Relaxed structures: I4/mmm BaO2(001) on F-43m BeS(110)

6 cells of BaO2(001) on 5 of BeS(110), with [120] along [1-11]; the film is strained by +1.5% and −4.3% in the plane and +1.0% along its normal. The learned potential PET-MAD placed the film on the substrate, for up to three pairs of terminations. DFT then relaxed up to 6 Å on each side of the interface, with the rest of the substrate held and the rest of the film rigid, and the same atoms of each slab alone.

The interface (36 Ba, 55 Be, 72 O and 55 S atoms), relaxed in r2SCAN+rVV10:
218
Lattice="-6.8798 4.8647 0 -3.4399 -9.7294 0 0 0 51.84" pbc="T T F"
S -5.162 -6.14 6.594
S -8.602 -1.275 6.594
S -5.162 -1.275 6.594
S -1.722 -1.275 6.594
S -5.162 3.59 6.594
Be -6.882 -5.204 7.085
Be -3.442 -5.204 7.085
Be -6.882 -0.339 7.085
Be -3.442 -0.339 7.085
Be -6.882 4.526 7.085
Be -5.158 -7.295 8.344
Be -8.598 -2.43 8.344
Be -5.158 -2.43 8.344
Be -1.718 -2.43 8.344
Be -5.158 2.434 8.344
S -3.438 -8.509 8.402
S -6.878 -3.645 8.402
S -3.438 -3.645 8.402
S -6.878 1.22 8.402
S -3.438 1.22 8.402
S -5.159 -6.088 10.1
Be -6.879 -4.868 10.13
Be -3.439 -4.868 10.13
S -8.599 -1.223 10.1
S -5.159 -1.223 10.1
S -1.72 -1.223 10.1
Be -6.879 -0.004 10.13
Be -3.439 -0.004 10.13
S -5.159 3.641 10.1
Be -6.879 4.861 10.13
S -3.44 -8.513 11.824
Be -5.16 -7.297 11.824
S -6.88 -3.648 11.824
S -3.44 -3.649 11.824
Be -8.6 -2.432 11.824
Be -5.16 -2.432 11.824
Be -1.72 -2.432 11.824
S -6.88 1.216 11.824
S -3.44 1.216 11.824
Be -5.16 2.432 11.824
S -5.16 -6.081 13.543
Be -6.88 -4.865 13.543
Be -3.44 -4.865 13.543
S -8.6 -1.216 13.543
S -5.16 -1.216 13.543
S -1.72 -1.216 13.543
Be -6.88 0 13.543
Be -3.44 0 13.543
Be 0 0 13.543
S -5.16 3.648 13.543
S -3.44 -8.513 15.264
Be -5.16 -7.297 15.264
S -6.88 -3.648 15.264
S -3.44 -3.649 15.264
Be -8.6 -2.432 15.264
Be -5.16 -2.432 15.264
Be -1.72 -2.432 15.264
S -6.88 1.216 15.264
S -3.44 1.216 15.264
Be -5.16 2.432 15.264
S -5.16 -6.081 16.983
Be -6.88 -4.865 16.983
Be -3.44 -4.865 16.983
S -8.6 -1.216 16.983
S -5.16 -1.216 16.983
S -1.72 -1.216 16.983
Be -6.88 0 16.983
Be -3.44 0 16.983
Be 0 0 16.983
S -5.16 3.649 16.983
S -3.44 -8.513 18.703
Be -5.16 -7.297 18.703
S -6.88 -3.648 18.703
S -3.44 -3.649 18.703
Be -8.6 -2.432 18.703
Be -5.16 -2.432 18.703
Be -1.72 -2.432 18.703
S -6.88 1.216 18.703
S -3.44 1.216 18.703
Be -5.16 2.432 18.703
S -5.16 -6.092 20.427
Be -6.881 -4.873 20.402
Be -3.441 -4.868 20.401
S -8.601 -1.221 20.42
S -5.161 -1.222 20.43
S -1.718 -1.228 20.433
Be -6.881 0 20.412
Be -3.438 -0.007 20.41
S -5.161 3.635 20.426
Be -6.88 4.857 20.406
S -3.441 -8.515 22.138
S -6.882 -3.635 22.123
S -3.438 -3.636 22.134
S -3.439 1.215 22.144
Be -5.162 -7.295 22.195
Be -8.61 -2.43 22.172
Be -5.163 -2.429 22.191
Be -1.716 -2.42 22.206
S -6.882 1.218 22.159
Be -5.152 2.436 22.192
Be -3.448 -5.188 23.444
Be -6.87 -5.144 23.49
Be -6.9 -0.325 23.506
Be -3.445 -0.282 23.538
Be -6.862 4.57 23.516
S -5.165 -6.121 23.928
S -8.624 -1.291 23.919
S -5.166 -1.271 23.938
S -5.137 3.6 23.923
S -1.711 -1.245 23.955
O -6.06 -4.144 26.54
O -4.385 0.722 26.536
O -4.367 -7.394 26.622
O -2.632 -2.537 26.631
O -7.802 -0.855 26.636
O -6.063 4.002 26.631
Ba -6.936 -6.574 27.284
Ba -5.214 -1.71 27.325
Ba -3.505 -4.965 27.387
Ba -8.654 -3.293 27.353
Ba -1.783 -0.102 27.374
Ba -6.939 1.572 27.379
O -6.111 -4.146 28.032
O -4.335 0.735 28.028
O -4.336 -7.415 28.11
O -2.665 -2.547 28.119
O -7.754 -0.857 28.122
O -6.11 4.022 28.117
O -6.939 -6.566 30.022
O -3.508 -4.947 30.028
O -8.648 -3.316 30.027
O -5.216 -1.702 30.025
O -1.792 -0.083 30.028
O -6.928 1.548 30.028
Ba -4.361 -7.381 30.762
Ba -6.082 -4.134 30.751
Ba -2.641 -2.514 30.768
Ba -7.794 -0.888 30.767
Ba -4.358 0.732 30.752
Ba -6.074 3.981 30.763
O -6.938 -6.565 31.507
O -3.498 -4.944 31.507
O -8.658 -3.322 31.507
O -5.218 -1.7 31.507
O -1.778 -0.079 31.507
O -6.938 1.543 31.507
O -4.358 -7.376 33.453
O -6.078 -4.132 33.453
O -2.638 -2.511 33.453
O -7.798 -0.889 33.453
O -4.358 0.732 33.453
O -6.078 3.976 33.453
Ba -6.937 -6.565 34.2
Ba -3.497 -4.943 34.2
Ba -8.657 -3.322 34.2
Ba -5.217 -1.7 34.2
Ba -1.778 -0.078 34.2
Ba -6.937 1.543 34.2
O -4.358 -7.376 34.946
O -6.078 -4.133 34.946
O -2.638 -2.511 34.946
O -7.798 -0.89 34.946
O -4.358 0.732 34.946
O -6.078 3.975 34.946
O -6.938 -6.565 36.893
O -3.498 -4.943 36.893
O -8.658 -3.321 36.893
O -5.218 -1.7 36.893
O -1.778 -0.078 36.893
O -6.938 1.543 36.893
Ba -4.357 -7.376 37.639
Ba -6.077 -4.133 37.639
Ba -2.638 -2.511 37.639
Ba -7.797 -0.889 37.639
Ba -4.357 0.732 37.639
Ba -6.077 3.975 37.639
O -6.938 -6.565 38.386
O -3.498 -4.944 38.386
O -8.658 -3.322 38.386
O -5.218 -1.7 38.386
O -1.778 -0.079 38.386
O -6.938 1.543 38.386
O -4.358 -7.376 40.333
O -6.078 -4.132 40.333
O -2.638 -2.511 40.333
O -7.798 -0.889 40.333
O -4.358 0.732 40.333
O -6.078 3.976 40.333
Ba -6.941 -6.568 41.066
Ba -3.501 -4.946 41.066
Ba -8.661 -3.325 41.066
Ba -5.221 -1.703 41.066
Ba -1.781 -0.081 41.066
Ba -6.941 1.54 41.066
O -4.362 -7.374 41.813
O -6.082 -4.131 41.813
O -2.642 -2.509 41.813
O -7.802 -0.888 41.813
O -4.362 0.734 41.813
O -6.082 3.977 41.813
O -6.944 -6.572 43.738
O -3.504 -4.951 43.738
O -8.664 -3.329 43.738
O -5.224 -1.708 43.738
O -1.784 -0.086 43.738
O -6.944 1.536 43.738
Ba -4.361 -7.387 44.473
Ba -6.081 -4.144 44.473
Ba -2.641 -2.522 44.473
Ba -7.801 -0.9 44.473
Ba -4.361 0.721 44.473
Ba -6.081 3.964 44.473
O -6.944 -6.574 45.232
O -3.504 -4.953 45.232
O -8.664 -3.331 45.232
O -5.224 -1.709 45.232
O -1.784 -0.088 45.232
O -6.944 1.534 45.232

The strained slab of I4/mmm BaO2(001) alone (36 Ba and 72 O atoms), relaxed in r2SCAN+rVV10:
108
Lattice="-6.8798 4.8647 0 -3.4399 -9.7294 0 0 0 32" pbc="T T F"
O -4.359 -7.374 6.673
O -6.079 -4.131 6.673
O -2.639 -2.509 6.673
O -7.799 -0.888 6.673
O -4.359 0.734 6.673
O -6.079 3.977 6.673
Ba -6.937 -6.564 7.444
Ba -3.497 -4.942 7.444
Ba -8.657 -3.321 7.444
Ba -5.217 -1.699 7.444
Ba -1.777 -0.078 7.444
Ba -6.937 1.544 7.444
O -4.359 -7.374 8.164
O -6.079 -4.131 8.164
O -2.639 -2.509 8.164
O -7.799 -0.887 8.164
O -4.359 0.734 8.164
O -6.079 3.977 8.164
O -6.938 -6.559 10.107
O -3.499 -4.937 10.107
O -8.658 -3.316 10.107
O -5.218 -1.694 10.107
O -1.779 -0.072 10.107
O -6.938 1.549 10.107
Ba -4.356 -7.371 10.845
Ba -6.076 -4.127 10.845
Ba -2.636 -2.506 10.845
Ba -7.796 -0.884 10.845
Ba -4.356 0.737 10.845
Ba -6.076 3.981 10.845
O -6.936 -6.559 11.588
O -3.496 -4.937 11.588
O -8.656 -3.316 11.588
O -5.216 -1.694 11.588
O -1.776 -0.073 11.588
O -6.936 1.549 11.588
O -4.356 -7.369 13.534
O -6.076 -4.126 13.534
O -2.636 -2.505 13.534
O -7.795 -0.883 13.534
O -4.356 0.739 13.534
O -6.076 3.982 13.534
Ba -6.935 -6.559 14.281
Ba -3.495 -4.937 14.281
Ba -8.655 -3.315 14.281
Ba -5.215 -1.694 14.281
Ba -1.776 -0.072 14.281
Ba -6.935 1.549 14.281
O -4.356 -7.37 15.027
O -6.076 -4.127 15.027
O -2.636 -2.505 15.027
O -7.796 -0.884 15.027
O -4.356 0.738 15.027
O -6.076 3.981 15.027
O -6.936 -6.559 16.974
O -3.496 -4.937 16.974
O -8.655 -3.315 16.974
O -5.216 -1.694 16.974
O -1.776 -0.072 16.974
O -6.936 1.549 16.974
Ba -4.355 -7.369 17.72
Ba -6.075 -4.126 17.72
Ba -2.636 -2.505 17.72
Ba -7.795 -0.883 17.72
Ba -4.355 0.738 17.72
Ba -6.075 3.982 17.72
O -6.936 -6.559 18.467
O -3.496 -4.937 18.467
O -8.656 -3.316 18.467
O -5.216 -1.694 18.467
O -1.776 -0.073 18.467
O -6.936 1.549 18.467
O -4.356 -7.369 20.414
O -6.076 -4.126 20.414
O -2.636 -2.505 20.414
O -7.795 -0.883 20.414
O -4.356 0.739 20.414
O -6.076 3.982 20.414
Ba -6.939 -6.561 21.147
Ba -3.499 -4.94 21.147
Ba -8.659 -3.318 21.147
Ba -5.219 -1.697 21.147
Ba -1.779 -0.075 21.147
Ba -6.939 1.546 21.147
O -4.36 -7.368 21.894
O -6.08 -4.125 21.894
O -2.64 -2.503 21.894
O -7.8 -0.881 21.894
O -4.36 0.74 21.894
O -6.08 3.983 21.894
O -6.942 -6.566 23.819
O -3.502 -4.945 23.819
O -8.662 -3.323 23.819
O -5.222 -1.701 23.819
O -1.782 -0.08 23.819
O -6.942 1.542 23.819
Ba -4.359 -7.38 24.554
Ba -6.079 -4.137 24.554
Ba -2.639 -2.516 24.554
Ba -7.799 -0.894 24.554
Ba -4.359 0.727 24.554
Ba -6.079 3.971 24.554
O -6.942 -6.568 25.313
O -3.502 -4.947 25.313
O -8.662 -3.325 25.313
O -5.222 -1.703 25.313
O -1.782 -0.082 25.313
O -6.942 1.54 25.313
